Relaxed structures from a DFT study of Al(CH3)F adsorbed on Al-terminated RuAl(100)

They can include metastable forms and reference structures, such as a clean host or a free molecule. Learned potentials proposed many of the starting structures, and made any amorphous part.

A slab (Al49CFH3Ru36), relaxed in rev-vdW-DF2 with the first 48 atoms held:
90
Lattice="10.7907 0 0 -4.1503 9.9606 0 0 0 27.5" pbc="T T F"
Al 0 0 6
Al 4.15 0.83 6
Al 8.3 1.66 6
Al 1.66 2.49 6
Al 5.81 3.32 6
Al -0.83 4.15 6
Al 3.32 4.98 6
Al 7.471 5.81 6
Al 0.83 6.64 6
Al 4.98 7.471 6
Al -1.66 8.3 6
Al 2.49 9.131 6
Ru 2.075 0.415 7.496
Ru 6.225 1.245 7.496
Ru -0.415 2.075 7.496
Ru 3.735 2.905 7.496
Ru 7.886 3.735 7.496
Ru 1.245 4.565 7.496
Ru 5.395 5.395 7.496
Ru -1.245 6.225 7.496
Ru 2.905 7.056 7.496
Ru 7.055 7.886 7.496
Ru 0.415 8.716 7.496
Ru 4.565 9.546 7.496
Al 0 0 8.993
Al 4.15 0.83 8.993
Al 8.3 1.66 8.993
Al 1.66 2.49 8.993
Al 5.81 3.32 8.993
Al -0.83 4.15 8.993
Al 3.32 4.98 8.993
Al 7.471 5.81 8.993
Al 0.83 6.64 8.993
Al 4.98 7.471 8.993
Al -1.66 8.3 8.993
Al 2.49 9.131 8.993
Ru 2.075 0.415 10.489
Ru 6.225 1.245 10.489
Ru -0.415 2.075 10.489
Ru 3.735 2.905 10.489
Ru 7.886 3.735 10.489
Ru 1.245 4.565 10.489
Ru 5.395 5.395 10.489
Ru -1.245 6.225 10.489
Ru 2.905 7.056 10.489
Ru 7.055 7.886 10.489
Ru 0.415 8.716 10.489
Ru 4.565 9.546 10.489
Al -0.844 4.147 11.947
Al 4.148 0.827 11.952
Al 8.303 1.664 11.952
Al 1.66 2.489 11.953
Al 5.801 3.346 11.983
Al 3.345 4.986 11.991
Al 7.445 5.813 11.992
Al 0.85 6.649 11.953
Al 4.989 7.449 12.003
Al -1.668 8.301 11.958
Al 2.495 9.116 11.954
Al 6.637 9.959 11.96
Ru 2.076 0.418 13.503
Ru 6.227 1.222 13.488
Ru -0.419 2.086 13.518
Ru 3.739 2.913 13.514
Ru 7.865 3.746 13.507
Ru 1.217 4.561 13.493
Ru -1.214 6.232 13.495
Ru 2.941 7.049 13.526
Ru 7.036 7.879 13.535
Ru 0.414 8.712 13.525
Ru 4.561 9.564 13.527
Ru 5.395 5.402 14.072
Al 0.015 0.017 14.77
Al 4.141 0.828 14.774
Al 8.303 1.674 14.775
Al 1.66 2.482 14.774
Al 5.839 3.147 14.827
Al -0.851 4.143 14.777
Al 3.141 4.939 14.844
Al 7.652 5.851 14.846
Al 0.861 6.652 14.774
Al -1.673 8.31 14.772
Al 2.477 9.119 14.772
Al 4.945 7.681 14.962
Al 5.37 5.527 16.507
F 5.017 7.311 16.823
H 5.744 3.618 18.227
C 5.525 4.696 18.279
H 4.59 4.822 18.847
H 6.329 5.174 18.862

A slab (Al49CFH3Ru36), relaxed in rev-vdW-DF2 with the first 48 atoms held:
90
Lattice="10.7907 0 0 -4.1503 9.9606 0 0 0 27.5" pbc="T T F"
Al 0 0 6
Al 4.15 0.83 6
Al 8.3 1.66 6
Al 1.66 2.49 6
Al 5.81 3.32 6
Al -0.83 4.15 6
Al 3.32 4.98 6
Al 7.471 5.81 6
Al 0.83 6.64 6
Al 4.98 7.471 6
Al -1.66 8.3 6
Al 2.49 9.131 6
Ru 2.075 0.415 7.496
Ru 6.225 1.245 7.496
Ru -0.415 2.075 7.496
Ru 3.735 2.905 7.496
Ru 7.886 3.735 7.496
Ru 1.245 4.565 7.496
Ru 5.395 5.395 7.496
Ru -1.245 6.225 7.496
Ru 2.905 7.056 7.496
Ru 7.055 7.886 7.496
Ru 0.415 8.716 7.496
Ru 4.565 9.546 7.496
Al 0 0 8.993
Al 4.15 0.83 8.993
Al 8.3 1.66 8.993
Al 1.66 2.49 8.993
Al 5.81 3.32 8.993
Al -0.83 4.15 8.993
Al 3.32 4.98 8.993
Al 7.471 5.81 8.993
Al 0.83 6.64 8.993
Al 4.98 7.471 8.993
Al -1.66 8.3 8.993
Al 2.49 9.131 8.993
Ru 2.075 0.415 10.489
Ru 6.225 1.245 10.489
Ru -0.415 2.075 10.489
Ru 3.735 2.905 10.489
Ru 7.886 3.735 10.489
Ru 1.245 4.565 10.489
Ru 5.395 5.395 10.489
Ru -1.245 6.225 10.489
Ru 2.905 7.056 10.489
Ru 7.055 7.886 10.489
Ru 0.415 8.716 10.489
Ru 4.565 9.546 10.489
Al 4.15 0.847 11.954
Al 8.3 1.653 11.967
Al 1.66 2.506 11.971
Al 5.811 3.324 11.971
Al -0.818 4.155 11.97
Al 3.318 4.994 11.998
Al 7.465 5.809 11.971
Al 0.856 6.634 11.989
Al 4.964 7.465 11.998
Al -1.676 8.294 11.955
Al 2.504 9.107 11.983
Al 6.631 9.955 11.969
Ru 2.072 0.418 13.51
Ru 6.226 1.237 13.522
Ru -0.417 2.076 13.512
Ru 3.738 2.903 13.529
Ru 7.901 3.727 13.524
Ru 5.391 5.398 13.537
Ru -1.244 6.228 13.52
Ru 7.056 7.886 13.535
Ru 0.404 8.724 13.453
Ru 4.553 9.532 13.536
Ru 1.259 4.59 13.554
Ru 2.925 7.033 13.662
Al 10.783 0.005 14.781
Al 4.147 0.817 14.779
Al 8.306 1.642 14.793
Al 1.655 2.495 14.776
Al 5.822 3.324 14.775
Al -0.811 4.154 14.794
Al 7.464 5.801 14.782
Al -1.649 8.312 14.778
Al 2.427 9.149 14.845
Al 3.35 4.902 14.93
Al 0.753 6.703 14.884
Al 5.059 7.487 14.914
Al 2.843 6.95 16.532
F 4.663 7.466 16.726
H 3.821 4.105 16.948
C 3.233 5.002 17.242
H 2.286 4.624 17.652
H 3.84 5.404 18.075

A slab (Al49CFH3Ru36), relaxed in rev-vdW-DF2 with the first 48 atoms held:
90
Lattice="10.7907 0 0 -4.1503 9.9606 0 0 0 27.5" pbc="T T F"
Al 0 0 6
Al 4.15 0.83 6
Al 8.3 1.66 6
Al 1.66 2.49 6
Al 5.81 3.32 6
Al -0.83 4.15 6
Al 3.32 4.98 6
Al 7.471 5.81 6
Al 0.83 6.64 6
Al 4.98 7.471 6
Al -1.66 8.3 6
Al 2.49 9.131 6
Ru 2.075 0.415 7.496
Ru 6.225 1.245 7.496
Ru -0.415 2.075 7.496
Ru 3.735 2.905 7.496
Ru 7.886 3.735 7.496
Ru 1.245 4.565 7.496
Ru 5.395 5.395 7.496
Ru -1.245 6.225 7.496
Ru 2.905 7.056 7.496
Ru 7.055 7.886 7.496
Ru 0.415 8.716 7.496
Ru 4.565 9.546 7.496
Al 0 0 8.993
Al 4.15 0.83 8.993
Al 8.3 1.66 8.993
Al 1.66 2.49 8.993
Al 5.81 3.32 8.993
Al -0.83 4.15 8.993
Al 3.32 4.98 8.993
Al 7.471 5.81 8.993
Al 0.83 6.64 8.993
Al 4.98 7.471 8.993
Al -1.66 8.3 8.993
Al 2.49 9.131 8.993
Ru 2.075 0.415 10.489
Ru 6.225 1.245 10.489
Ru -0.415 2.075 10.489
Ru 3.735 2.905 10.489
Ru 7.886 3.735 10.489
Ru 1.245 4.565 10.489
Ru 5.395 5.395 10.489
Ru -1.245 6.225 10.489
Ru 2.905 7.056 10.489
Ru 7.055 7.886 10.489
Ru 0.415 8.716 10.489
Ru 4.565 9.546 10.489
Al 5.808 3.334 11.947
Al 0.002 0.003 11.952
Al 4.151 0.808 11.953
Al 8.302 1.661 11.953
Al 1.657 2.497 11.958
Al -0.83 4.155 11.96
Al 3.308 5.003 11.992
Al 7.468 5.806 11.952
Al 0.853 6.64 12.003
Al 4.954 7.469 11.982
Al -1.645 8.302 11.954
Al 2.494 9.105 11.991
Ru 2.078 0.418 13.525
Ru 6.219 1.272 13.494
Ru -0.417 2.073 13.504
Ru 3.741 2.874 13.494
Ru 7.874 3.734 13.518
Ru 1.244 4.586 13.535
Ru 5.378 5.41 13.507
Ru -1.263 6.222 13.527
Ru 7.077 7.893 13.488
Ru 0.435 8.685 13.525
Ru 4.56 9.539 13.513
Ru 2.9 7.053 14.07
Al -0.002 0.009 14.774
Al 4.151 0.797 14.774
Al 8.309 1.663 14.774
Al 1.646 2.499 14.772
Al 5.809 3.342 14.777
Al -0.84 4.13 14.77
Al 3.353 4.797 14.845
Al 7.459 5.802 14.775
Al 5.151 7.511 14.826
Al -1.654 8.317 14.772
Al 2.46 9.311 14.845
Al 0.623 6.593 14.962
Al 2.777 7.025 16.506
F 0.994 6.671 16.823
H 4.694 7.392 18.215
C 3.615 7.186 18.273
H 3.482 6.256 18.851
H 3.148 7.999 18.852
